Trigonal Pb2SnCl6 from first principles

This crystal was derived from Pb2SnBr6 (R-3m; itself a constructed crystal) by replacing Br by Cl.

Method
We optimised the atoms and lattice with plane-wave r2SCAN+rVV10 in our DFT code, keeping the symmetry. We then ran the hybrid HSE06 (VASP) on the result. For comparison we relaxed it with rVV10 (our DFT code).

Computing times, on virtual CPUs of a shared AMD EPYC server
Method | k-points | One run
r2SCAN+rVV10 (our DFT code) | 6×6×6 | 43 s on 1 CPU
rVV10 (our DFT code) | 6×6×6 | 33 s on 1 CPU
r2SCAN (VASP) | 6×6×6 | not given
HSE06 (VASP) | 3×3×3 | not given
DD-RSH-CAM (VASP) | 3×3×3 | not given
One run is the wall time to compute the 9-atom cell from scratch, at fixed geometry with those k-points, plus any analysis of its bands, orbitals and charges, which differs between methods. One run of DD-RSH-CAM (VASP) leaves out the run for its permittivity.

A machine-learned potential finds that this structure, once disturbed, distorts and gains at least 40 meV per atom. Spin-orbit coupling is left out of the properties listed below, though the crystal holds Pb.

Structure
data_Pb2SnCl6
_symmetry_space_group_name_H-M 'R-3m'
_symmetry_Int_Tables_number 166
_cell_length_a 4.34
_cell_length_b 4.34
_cell_length_c 49.696
_cell_angle_alpha 90
_cell_angle_beta 90
_cell_angle_gamma 120
loop_
_atom_site_label
_atom_site_fract_x
_atom_site_fract_y
_atom_site_fract_z
Cl1 0 0 0.0803
Cl2 0 0 0.1937
Cl3 0 0 0.3052
Sn1 0 0 0
Pb1 0 0 0.4432

Stability
At 0 K, r2SCAN+rVV10 finds a vibration that is very soft or unstable, though rVV10 finds no imaginary vibration at the zone centre.

Properties
Property | Method and value
Band gap (eV) | r2SCAN+rVV10 gives 2.43, HSE06 gives 3.06, rVV10 gives 2.10
Formation energy (eV/atom) | r2SCAN+rVV10 gives −1.290, rVV10 gives −1.281
Volume per atom (Å³) | r2SCAN+rVV10 gives 30.03, rVV10 gives 30.33
Bulk modulus (GPa) | rVV10 gives 21

In r2SCAN+rVV10 the gap is indirect; the valence edge is mainly Cl p and Sn s; the conduction edge is mainly Pb p. The hybrid DD-RSH-CAM in the program VASP disagrees on the band gap, giving 4.28 eV. Local-orbital LDA in the program CP2K disagrees on the volume per atom, giving 27.51 Å³.